Relaxed structures from a DFT study of these cases:
- bis(ethylcyclopentadienyl)ruthenium adsorbed on a full inhibitor layer of N,N-dimethylaniline (bound by PhNMe2 → C8H10N* + ½ H2; 2.2 per nm²) on bare TiN(100)
- the reaction Ru(EtCp)2 → C14H17Ru* + H* (by C-H scission, on the surface's metal atoms; Ru(EtCp)2 = bis(ethylcyclopentadienyl)ruthenium) at a full inhibitor layer of N,N-dimethylaniline (bound by PhNMe2 → C8H10N* + ½ H2; 2.2 per nm²) on bare TiN(100)
- the reaction [C8H10N]* + Ru(EtCp)2 → EtCp* + [C8H10N]Ru(EtCp)* (Ru(EtCp)2 = bis(ethylcyclopentadienyl)ruthenium) at a full inhibitor layer of N,N-dimethylaniline (bound by PhNMe2 → C8H10N* + ½ H2; 2.2 per nm²) on bare TiN(100)
- bis(ethylcyclopentadienyl)ruthenium adsorbed on a full inhibitor layer of N,N-dimethylaniline (bound by PhNMe2 → C8H10N* + ½ H2; 2.2 per nm²), less one molecule per cell, on bare TiN(100)
- the reaction Ru(EtCp)2 → C14H17Ru* + H* (by C-H scission, on the surface's metal atoms; Ru(EtCp)2 = bis(ethylcyclopentadienyl)ruthenium) at a full inhibitor layer of N,N-dimethylaniline (bound by PhNMe2 → C8H10N* + ½ H2; 2.2 per nm²), less one molecule per cell, on bare TiN(100)
- the reaction [C8H10N]* + Ru(EtCp)2 → EtCp* + [C8H10N]Ru(EtCp)* (Ru(EtCp)2 = bis(ethylcyclopentadienyl)ruthenium) at a full inhibitor layer of N,N-dimethylaniline (bound by PhNMe2 → C8H10N* + ½ H2; 2.2 per nm²), less one molecule per cell, on bare TiN(100)

They can include metastable forms and reference structures, such as a clean host or a free molecule. Learned potentials proposed many of the starting structures, and made any amorphous part.

A slab (C46H58N84RuTi80), relaxed in r2SCAN+rVV10 with the first 80 atoms held:
269
Lattice="13.3585 0 0 0 13.3585 0 0 0 30" pbc="T T F"
N 0 0 6
N 6.679 0 6
Ti 4.676 0.668 6
Ti 11.355 0.668 6
N 2.672 1.336 6
N 9.351 1.336 6
Ti 0.668 2.004 6
Ti 7.347 2.004 6
N 5.343 2.672 6
N 12.023 2.672 6
Ti 3.34 3.34 6
Ti 10.019 3.34 6
N 1.336 4.008 6
N 8.015 4.008 6
Ti 6.011 4.676 6
Ti 12.691 4.676 6
N 4.008 5.343 6
N 10.687 5.343 6
Ti 2.004 6.011 6
Ti 8.683 6.011 6
N 0 6.679 6
N 6.679 6.679 6
Ti 4.676 7.347 6
Ti 11.355 7.347 6
N 2.672 8.015 6
N 9.351 8.015 6
Ti 0.668 8.683 6
Ti 7.347 8.683 6
N 5.343 9.351 6
N 12.023 9.351 6
Ti 3.34 10.019 6
Ti 10.019 10.019 6
N 1.336 10.687 6
N 8.015 10.687 6
Ti 6.011 11.355 6
Ti 12.691 11.355 6
N 4.008 12.023 6
N 10.687 12.023 6
Ti 2.004 12.691 6
Ti 8.683 12.691 6
Ti 0 0 8.112
Ti 6.679 0 8.112
N 4.676 0.668 8.112
N 11.355 0.668 8.112
Ti 2.672 1.336 8.112
Ti 9.351 1.336 8.112
N 0.668 2.004 8.112
N 7.347 2.004 8.112
Ti 5.343 2.672 8.112
Ti 12.023 2.672 8.112
N 3.34 3.34 8.112
N 10.019 3.34 8.112
Ti 1.336 4.008 8.112
Ti 8.015 4.008 8.112
N 6.011 4.676 8.112
N 12.691 4.676 8.112
Ti 4.008 5.343 8.112
Ti 10.687 5.343 8.112
N 2.004 6.011 8.112
N 8.683 6.011 8.112
Ti 0 6.679 8.112
Ti 6.679 6.679 8.112
N 4.676 7.347 8.112
N 11.355 7.347 8.112
Ti 2.672 8.015 8.112
Ti 9.351 8.015 8.112
N 0.668 8.683 8.112
N 7.347 8.683 8.112
Ti 5.343 9.351 8.112
Ti 12.023 9.351 8.112
N 3.34 10.019 8.112
N 10.019 10.019 8.112
Ti 1.336 10.687 8.112
Ti 8.015 10.687 8.112
N 6.011 11.355 8.112
N 12.691 11.355 8.112
Ti 4.008 12.023 8.112
Ti 10.687 12.023 8.112
N 2.004 12.691 8.112
N 8.683 12.691 8.112
N 6.681 0.006 10.24
Ti 11.38 0.646 10.233
Ti 4.701 0.653 10.219
N 2.679 1.341 10.22
N 9.36 1.334 10.249
Ti 0.662 2.003 10.233
Ti 7.352 1.997 10.23
N 5.345 2.674 10.224
N 12.021 2.677 10.25
Ti 3.342 3.384 10.209
Ti 10.019 3.374 10.232
N 8.013 4.007 10.241
Ti 6.014 4.685 10.218
N 4.002 5.35 10.232
Ti 1.982 6.002 10.24
Ti 8.718 5.994 10.231
N 0.002 6.68 10.249
N 6.69 6.688 10.226
Ti 4.66 7.313 10.218
N 2.654 8.018 10.249
N 9.361 8.016 10.248
Ti 7.358 8.706 10.231
N 5.337 9.349 10.232
Ti 3.317 10.029 10.224
Ti 6.034 11.376 10.217
N 4.001 12.026 10.218
Ti 1.957 12.694 10.212
Ti 8.645 12.674 10.236
N 13.351 13.351 10.244
N 1.329 4.004 10.267
Ti 12.684 4.706 10.256
N 10.695 5.349 10.268
Ti 11.378 7.339 10.26
Ti 0.619 8.682 10.257
N 12.02 9.344 10.268
Ti 10.056 10.013 10.253
N 1.334 10.68 10.264
N 8.028 10.683 10.254
Ti 12.707 11.329 10.263
N 10.686 12.019 10.253
Ti 2.67 1.332 12.203
Ti 9.345 1.339 12.231
Ti 5.353 2.677 12.204
Ti 12.031 2.677 12.24
Ti 6.674 6.687 12.214
Ti 2.663 8.012 12.24
Ti 9.363 8.038 12.24
Ti 5.338 9.339 12.202
Ti 4.029 12.031 12.213
N 4.667 0.683 12.333
N 3.375 3.336 12.279
N 10.014 3.318 12.334
Ti 8.009 4.021 12.324
N 6.004 4.687 12.317
N 2.001 6.008 12.309
N 8.68 6.031 12.307
N 3.349 10.01 12.33
N 5.991 11.337 12.318
Ti 10.687 12.004 12.25
N 2.018 12.719 12.27
N 8.687 12.701 12.339
Ti 6.678 0.005 12.44
N 11.347 0.663 12.371
N 0.67 2.002 12.352
N 7.348 2.008 12.375
Ti 1.41 3.985 12.354
N 12.684 4.658 12.381
Ti 3.998 5.365 12.426
N 11.351 7.343 12.392
N 4.673 7.359 12.356
N 0.672 8.694 12.388
N 7.34 8.681 12.364
N 10.019 10.017 12.369
Ti 1.369 10.738 12.364
Ti 7.956 10.717 12.353
N 12.684 11.32 12.377
Ti 13.357 13.349 12.433
Ti 10.627 5.312 12.536
Ti 13.35 6.644 12.455
Ti 12.063 9.334 12.675
H 0.203 6.601 14.188
H 3.983 11.105 14.352
H 3.353 12.808 14.402
H 1.806 1.479 14.464
H 3.521 2.07 14.459
H 6.54 6.011 14.476
H 5.873 3.758 14.624
N 7.863 4.38 14.615
C 3.702 5.442 14.604
N 1.895 11.288 14.642
C 0.109 13.078 14.598
C 6.434 13.059 14.617
N 2.049 3.553 14.696
C 10.266 4.855 14.71
H 8.293 6.446 14.651
H 9.929 10.94 14.713
N 7.816 11.002 14.725
H 5.268 1.478 14.844
H 0.044 2.966 14.778
H 4.871 7.231 14.849
H 8.425 8.997 14.766
H 2.618 9.332 14.779
C 3.267 11.798 14.81
H 9.201 12.585 14.753
H 11.861 1.131 14.895
C 2.529 2.182 14.895
C 11.78 9.23 14.875
H 7.075 2.48 14.994
C 7.498 5.773 14.952
H 10.629 7.299 14.969
C 6.802 3.518 15.147
H 0.377 4.671 15.139
H 6.695 9.254 15.088
C 9.132 11.562 15.119
C 9.164 4.153 15.24
H 0.885 9.489 15.169
C 5.643 0.597 15.35
C 0.716 3.655 15.29
H 12.192 5.547 15.265
C 7.702 9.637 15.267
C 1.864 9.953 15.273
C 6.833 11.92 15.329
C 0.999 12.265 15.318
C 12.614 0.515 15.387
C 2.964 4.513 15.352
C 4.358 6.424 15.371
C 10.884 8.243 15.434
C 11.37 4.905 15.56
C 11.856 10.234 15.913
H 12.428 11.145 15.856
H 3.551 11.868 15.863
H 2.603 1.918 15.957
H 7.332 5.863 16.032
H 6.62 3.701 16.213
H 9.218 11.575 16.207
H 7.931 9.591 16.334
H 2.122 9.998 16.332
H 0.7 3.385 16.351
C 9.232 3.389 16.402
C 5.29 0.436 16.684
C 3.039 4.463 16.747
H 0.367 5.75 16.724
C 10.368 8.678 16.699
C 6.448 11.701 16.656
C 1.121 12.363 16.705
C 12.669 0.565 16.774
H 8.387 2.814 16.754
C 11.449 4.198 16.764
C 4.407 6.42 16.759
H 2.038 7.794 16.793
Ru 12.465 8.397 16.961
C 10.983 9.934 17.012
H 4.695 1.189 17.191
C 10.4 3.392 17.156
H 6.756 10.813 17.191
H 1.86 11.778 17.233
H 11.978 1.194 17.321
H 2.498 3.702 17.3
H 4.935 7.206 17.292
H 9.66 8.136 17.313
C 5.687 12.64 17.341
H 12.333 4.263 17.385
C 0.28 6.582 17.396
C 1.168 7.69 17.423
C 0.28 13.185 17.439
C 3.775 5.4 17.456
H 10.357 11.781 17.877
H 10.452 2.809 18.069
C 10.742 10.808 18.21
H 2.25 10.093 18.307
C 12.644 6.782 18.396
C 0.744 8.592 18.446
H 5.415 12.463 18.376
H 3.811 5.357 18.538
H 0.374 13.231 18.519
H 11.813 6.129 18.615
H 11.702 11.031 18.686
H 8.783 10.073 18.787
C 12.924 8.029 19.033
C 1.507 9.74 19.025
C 9.777 10.208 19.223
H 0.836 10.581 19.229
H 10.12 9.23 19.564
H 12.365 8.468 19.848
H 2.918 8.502 20.111
H 9.669 10.855 20.094
C 2.231 9.328 20.309
H 2.805 10.16 20.724
H 1.521 8.992 21.066

A slab (C46H58N84RuTi80), relaxed in r2SCAN+rVV10 with the first 80 atoms held:
269
Lattice="13.3585 0 0 0 13.3585 0 0 0 30" pbc="T T F"
N 0 0 6
N 6.679 0 6
Ti 4.676 0.668 6
Ti 11.355 0.668 6
N 2.672 1.336 6
N 9.351 1.336 6
Ti 0.668 2.004 6
Ti 7.347 2.004 6
N 5.343 2.672 6
N 12.023 2.672 6
Ti 3.34 3.34 6
Ti 10.019 3.34 6
N 1.336 4.008 6
N 8.015 4.008 6
Ti 6.011 4.676 6
Ti 12.691 4.676 6
N 4.008 5.343 6
N 10.687 5.343 6
Ti 2.004 6.011 6
Ti 8.683 6.011 6
N 0 6.679 6
N 6.679 6.679 6
Ti 4.676 7.347 6
Ti 11.355 7.347 6
N 2.672 8.015 6
N 9.351 8.015 6
Ti 0.668 8.683 6
Ti 7.347 8.683 6
N 5.343 9.351 6
N 12.023 9.351 6
Ti 3.34 10.019 6
Ti 10.019 10.019 6
N 1.336 10.687 6
N 8.015 10.687 6
Ti 6.011 11.355 6
Ti 12.691 11.355 6
N 4.008 12.023 6
N 10.687 12.023 6
Ti 2.004 12.691 6
Ti 8.683 12.691 6
Ti 0 0 8.112
Ti 6.679 0 8.112
N 4.676 0.668 8.112
N 11.355 0.668 8.112
Ti 2.672 1.336 8.112
Ti 9.351 1.336 8.112
N 0.668 2.004 8.112
N 7.347 2.004 8.112
Ti 5.343 2.672 8.112
Ti 12.023 2.672 8.112
N 3.34 3.34 8.112
N 10.019 3.34 8.112
Ti 1.336 4.008 8.112
Ti 8.015 4.008 8.112
N 6.011 4.676 8.112
N 12.691 4.676 8.112
Ti 4.008 5.343 8.112
Ti 10.687 5.343 8.112
N 2.004 6.011 8.112
N 8.683 6.011 8.112
Ti 0 6.679 8.112
Ti 6.679 6.679 8.112
N 4.676 7.347 8.112
N 11.355 7.347 8.112
Ti 2.672 8.015 8.112
Ti 9.351 8.015 8.112
N 0.668 8.683 8.112
N 7.347 8.683 8.112
Ti 5.343 9.351 8.112
Ti 12.023 9.351 8.112
N 3.34 10.019 8.112
N 10.019 10.019 8.112
Ti 1.336 10.687 8.112
Ti 8.015 10.687 8.112
N 6.011 11.355 8.112
N 12.691 11.355 8.112
Ti 4.008 12.023 8.112
Ti 10.687 12.023 8.112
N 2.004 12.691 8.112
N 8.683 12.691 8.112
N 6.68 0.007 10.238
Ti 11.382 0.645 10.232
Ti 4.699 0.654 10.219
N 2.679 1.341 10.22
N 9.36 1.335 10.245
Ti 0.663 2.002 10.234
Ti 7.351 1.997 10.228
N 5.344 2.675 10.224
N 12.022 2.676 10.249
Ti 3.342 3.385 10.21
Ti 10.02 3.374 10.228
N 8.013 4.007 10.24
Ti 6.013 4.686 10.217
N 4.002 5.35 10.232
Ti 1.983 6.002 10.241
Ti 8.718 5.994 10.233
N 0.002 6.679 10.248
N 6.69 6.688 10.228
Ti 4.661 7.315 10.219
N 2.655 8.018 10.248
N 9.361 8.016 10.249
Ti 7.359 8.705 10.232
N 5.338 9.35 10.235
Ti 3.318 10.029 10.224
Ti 6.034 11.377 10.22
N 4.001 12.026 10.219
N 10.687 12.019 10.249
Ti 1.957 12.694 10.213
Ti 8.646 12.675 10.229
N 13.352 13.351 10.247
N 1.329 4.004 10.267
Ti 12.684 4.705 10.256
N 10.695 5.348 10.268
Ti 11.377 7.337 10.262
Ti 0.619 8.682 10.257
N 12.02 9.344 10.27
Ti 10.057 10.012 10.253
N 1.334 10.68 10.264
N 8.028 10.683 10.253
Ti 12.706 11.33 10.264
Ti 2.669 1.332 12.203
Ti 9.345 1.341 12.224
Ti 5.353 2.679 12.204
Ti 12.032 2.673 12.241
Ti 6.675 6.687 12.217
Ti 2.664 8.013 12.238
Ti 9.363 8.035 12.242
Ti 5.34 9.341 12.206
Ti 4.029 12.031 12.214
Ti 10.689 12.007 12.248
N 4.668 0.684 12.335
N 3.374 3.336 12.281
N 10.013 3.316 12.329
Ti 8.007 4.02 12.323
N 6.004 4.688 12.316
N 2.001 6.009 12.31
N 8.682 6.029 12.313
N 3.35 10.014 12.331
Ti 7.965 10.723 12.349
N 5.995 11.34 12.326
N 2.017 12.718 12.272
N 8.686 12.706 12.316
Ti 6.676 0.01 12.439
N 11.346 0.663 12.371
N 0.67 2 12.357
N 7.348 2.009 12.372
Ti 1.407 3.984 12.355
N 12.683 4.655 12.382
Ti 3.996 5.364 12.428
N 11.353 7.34 12.379
N 4.673 7.36 12.357
N 0.671 8.694 12.39
N 7.342 8.683 12.371
N 10.021 10.017 12.368
Ti 1.364 10.736 12.362
N 12.683 11.319 12.378
Ti 0.001 13.349 12.443
Ti 10.628 5.296 12.539
Ti 13.348 6.643 12.453
Ti 12.061 9.338 12.676
H 0.18 6.585 14.188
H 3.5 2.06 14.447
H 3.97 11.2 14.374
H 3.247 12.864 14.425
H 1.783 1.475 14.486
H 6.562 6.001 14.484
H 5.86 3.753 14.605
N 7.86 4.348 14.608
C 3.704 5.43 14.606
H 10.057 11.2 14.607
N 1.869 11.267 14.645
C 0.076 13.041 14.616
C 6.46 13.066 14.62
N 2.039 3.55 14.704
C 10.269 4.795 14.724
H 8.319 6.411 14.675
H 2.621 9.322 14.657
N 7.945 11.088 14.704
H 9.193 12.783 14.683
H 0.03 2.975 14.786
H 10.829 7.125 14.845
H 4.893 7.206 14.849
H 8.733 9.152 14.759
C 3.209 11.852 14.826
H 11.844 1.113 14.913
H 5.221 1.432 14.87
C 2.516 2.177 14.901
C 11.749 9.172 14.88
H 7.044 2.455 14.968
C 7.513 5.743 14.962
C 9.226 11.758 15.043
C 6.784 3.495 15.129
H 6.987 9.254 15.097
C 9.155 4.1 15.241
H 0.378 4.675 15.164
H 0.935 9.46 15.238
C 1.92 9.923 15.245
C 0.708 3.654 15.304
H 12.18 5.489 15.326
C 7.958 9.726 15.262
C 6.914 11.939 15.321
C 0.92 12.178 15.336
C 12.559 0.455 15.405
C 5.633 0.56 15.363
C 2.961 4.507 15.356
C 4.376 6.404 15.371
C 10.967 8.058 15.366
C 11.352 4.85 15.604
H 3.474 11.921 15.884
H 2.612 1.92 15.963
H 7.342 5.819 16.042
C 11.678 10.125 15.967
H 12.141 11.1 15.972
H 9.368 11.774 16.126
H 6.601 3.672 16.195
H 1.922 7.567 16.301
H 8.204 9.712 16.324
H 2.312 9.947 16.264
C 9.2 3.338 16.405
H 0.691 3.373 16.362
C 10.381 8.35 16.637
C 6.535 11.681 16.642
C 5.29 0.366 16.696
H 8.348 2.763 16.74
C 0.962 12.186 16.731
C 12.547 0.43 16.795
C 11.399 4.166 16.822
C 3.039 4.457 16.751
C 4.429 6.399 16.759
H 0.243 5.616 16.889
Ru 12.496 8.334 16.921
C 10.813 9.661 17.022
C 1.204 7.598 17.105
H 4.664 1.086 17.214
C 10.346 3.353 17.192
H 9.726 7.696 17.196
H 6.88 10.799 17.164
H 11.844 1.048 17.34
H 2.49 3.704 17.306
H 4.965 7.179 17.291
H 1.662 11.553 17.262
C 5.73 12.577 17.337
C 0.302 6.547 17.417
H 12.258 4.253 17.476
C 3.787 5.386 17.457
C 0.099 12.984 17.466
H 9.87 11.344 17.943
H 10.376 2.78 18.112
C 0.992 8.644 18.051
H 1.527 9.578 18.127
C 10.392 10.426 18.243
H 5.461 12.373 18.367
H 3.824 5.344 18.539
C 12.882 6.941 18.545
H 0.131 12.963 18.55
H 8.525 9.411 18.694
H 11.28 10.77 18.782
C 13.313 8.247 18.95
H 12.097 6.364 19.012
C 9.482 9.634 19.174
H 9.934 8.68 19.451
H 13.01 10.066 20.002
H 9.273 10.192 20.088
C 12.915 8.99 20.181
H 11.866 8.801 20.417
H 1.481 8.795 21.17
C 0.428 8.593 21.376
H 0.331 7.527 21.586
H 0.143 9.145 22.273

A slab (C32H40N84Ti80), relaxed in r2SCAN+rVV10 with the first 80 atoms held:
236
Lattice="13.3585 0 0 0 13.3585 0 0 0 25" pbc="T T F"
N 0 0 6
N 6.679 0 6
Ti 4.676 0.668 6
Ti 11.355 0.668 6
N 2.672 1.336 6
N 9.351 1.336 6
Ti 0.668 2.004 6
Ti 7.347 2.004 6
N 5.343 2.672 6
N 12.023 2.672 6
Ti 3.34 3.34 6
Ti 10.019 3.34 6
N 1.336 4.008 6
N 8.015 4.008 6
Ti 6.011 4.676 6
Ti 12.691 4.676 6
N 4.008 5.343 6
N 10.687 5.343 6
Ti 2.004 6.011 6
Ti 8.683 6.011 6
N 0 6.679 6
N 6.679 6.679 6
Ti 4.676 7.347 6
Ti 11.355 7.347 6
N 2.672 8.015 6
N 9.351 8.015 6
Ti 0.668 8.683 6
Ti 7.347 8.683 6
N 5.343 9.351 6
N 12.023 9.351 6
Ti 3.34 10.019 6
Ti 10.019 10.019 6
N 1.336 10.687 6
N 8.015 10.687 6
Ti 6.011 11.355 6
Ti 12.691 11.355 6
N 4.008 12.023 6
N 10.687 12.023 6
Ti 2.004 12.691 6
Ti 8.683 12.691 6
Ti 0 0 8.112
Ti 6.679 0 8.112
N 4.676 0.668 8.112
N 11.355 0.668 8.112
Ti 2.672 1.336 8.112
Ti 9.351 1.336 8.112
N 0.668 2.004 8.112
N 7.347 2.004 8.112
Ti 5.343 2.672 8.112
Ti 12.023 2.672 8.112
N 3.34 3.34 8.112
N 10.019 3.34 8.112
Ti 1.336 4.008 8.112
Ti 8.015 4.008 8.112
N 6.011 4.676 8.112
N 12.691 4.676 8.112
Ti 4.008 5.343 8.112
Ti 10.687 5.343 8.112
N 2.004 6.011 8.112
N 8.683 6.011 8.112
Ti 0 6.679 8.112
Ti 6.679 6.679 8.112
N 4.676 7.347 8.112
N 11.355 7.347 8.112
Ti 2.672 8.015 8.112
Ti 9.351 8.015 8.112
N 0.668 8.683 8.112
N 7.347 8.683 8.112
Ti 5.343 9.351 8.112
Ti 12.023 9.351 8.112
N 3.34 10.019 8.112
N 10.019 10.019 8.112
Ti 1.336 10.687 8.112
Ti 8.015 10.687 8.112
N 6.011 11.355 8.112
N 12.691 11.355 8.112
Ti 4.008 12.023 8.112
Ti 10.687 12.023 8.112
N 2.004 12.691 8.112
N 8.683 12.691 8.112
N 0.001 0.006 10.247
N 6.68 0.006 10.247
Ti 4.702 0.658 10.228
Ti 11.38 0.658 10.229
N 2.681 1.338 10.24
N 9.36 1.338 10.241
Ti 0.67 1.996 10.238
Ti 7.349 1.996 10.239
N 5.344 2.671 10.242
N 12.023 2.671 10.242
Ti 3.338 3.377 10.23
Ti 10.017 3.377 10.23
Ti 6.005 4.675 10.238
Ti 12.685 4.676 10.238
N 4.01 5.342 10.246
N 10.69 5.341 10.245
Ti 2.019 5.988 10.228
Ti 8.699 5.988 10.228
N 0.002 6.681 10.241
N 6.681 6.682 10.241
Ti 4.655 7.315 10.215
Ti 11.335 7.315 10.214
N 2.668 8.015 10.239
N 9.348 8.015 10.239
Ti 0.673 8.7 10.23
Ti 7.352 8.7 10.229
N 5.339 9.351 10.242
N 12.018 9.351 10.243
Ti 3.327 10.03 10.233
Ti 10.006 10.031 10.234
N 1.339 10.686 10.249
N 8.018 10.686 10.249
Ti 6.043 11.375 10.226
Ti 12.721 11.376 10.226
N 4.007 12.026 10.239
N 10.686 12.026 10.24
Ti 1.966 12.685 10.231
Ti 8.646 12.685 10.232
N 1.33 4.002 10.254
N 8.01 4.002 10.255
Ti 2.666 1.341 12.223
Ti 9.345 1.342 12.224
Ti 5.359 2.669 12.232
Ti 12.038 2.671 12.231
Ti 6.665 6.681 12.223
Ti 13.345 6.68 12.224
Ti 2.669 8.011 12.233
Ti 9.349 8.011 12.233
Ti 5.342 9.349 12.22
Ti 12.021 9.349 12.221
Ti 4.017 12.026 12.231
Ti 10.695 12.026 12.231
N 3.354 3.33 12.334
N 10.034 3.331 12.335
Ti 1.36 4.023 12.346
Ti 8.04 4.025 12.347
N 1.98 6.025 12.319
N 8.66 6.025 12.318
N 4.676 7.357 12.337
N 11.356 7.357 12.333
Ti 1.332 10.701 12.349
Ti 8.011 10.699 12.35
N 6 11.331 12.325
N 12.679 11.332 12.325
N 2.019 12.701 12.331
N 8.699 12.701 12.334
N 4.669 0.673 12.353
N 11.349 0.673 12.353
N 0.673 2.003 12.382
N 7.353 2.003 12.386
N 6.012 4.681 12.379
N 12.692 4.681 12.38
Ti 3.997 5.327 12.448
Ti 10.676 5.326 12.446
N 0.658 8.676 12.378
N 7.337 8.676 12.376
N 3.347 10.015 12.376
N 10.027 10.014 12.377
Ti 0.018 13.341 12.452
Ti 6.697 13.338 12.454
C 3.567 5.569 14.62
C 10.256 5.586 14.617
C 6.515 12.92 14.627
C 13.2 12.927 14.626
H 1.891 1.89 14.729
N 1.645 3.99 14.731
N 8.327 4.017 14.738
N 1.395 10.975 14.728
N 8.062 10.96 14.73
H 3.51 11.145 14.721
H 10.179 11.097 14.739
H 2.614 12.702 14.748
H 8.562 1.915 14.76
H 3.419 2.848 14.767
H 10.094 2.865 14.761
H 6.508 3.008 14.813
H 13.189 2.976 14.8
H 11.908 6.948 14.84
H 2.31 9.092 14.783
H 8.952 9.063 14.778
H 9.307 12.669 14.756
H 5.177 1.227 14.862
H 11.864 1.237 14.865
H 5.215 6.935 14.858
C 2.398 2.775 15.132
C 9.079 2.804 15.144
H 13.042 4.721 15.094
H 6.367 4.752 15.097
H 0.569 9.065 15.135
H 7.208 9.061 15.124
C 9.316 11.648 15.13
C 2.641 11.681 15.12
C 5.588 0.341 15.339
C 12.27 0.345 15.338
C 0.287 3.837 15.288
C 6.969 3.869 15.296
C 2.386 5.148 15.269
C 9.072 5.176 15.269
C 4.292 6.562 15.3
C 10.984 6.583 15.287
C 1.497 9.614 15.29
C 8.143 9.595 15.284
C 0.285 11.771 15.301
C 6.96 11.765 15.305
H 2.411 2.688 16.226
H 9.109 2.735 16.239
H 2.732 11.706 16.211
H 9.397 11.675 16.222
H 8.394 9.596 16.349
H 0.306 3.624 16.362
H 6.988 3.663 16.372
C 1.931 5.753 16.442
C 8.619 5.795 16.435
H 1.749 9.624 16.355
C 3.882 7.146 16.496
C 10.573 7.187 16.474
C 13.136 11.403 16.548
C 5.115 0.029 16.611
C 11.786 0.023 16.603
C 6.461 11.407 16.559
H 1.001 5.45 16.904
H 7.688 5.502 16.902
H 11.174 7.967 16.932
C 9.364 6.809 17.033
H 4.485 7.919 16.964
H 0.106 10.499 17.042
H 4.401 0.68 17.106
H 11.068 0.67 17.097
C 2.674 6.759 17.053
H 6.793 10.506 17.057
C 5.537 12.215 17.214
C 12.205 12.205 17.201
H 8.994 7.283 17.935
H 2.308 7.216 17.965
H 5.164 11.924 18.19
H 11.825 11.906 18.171
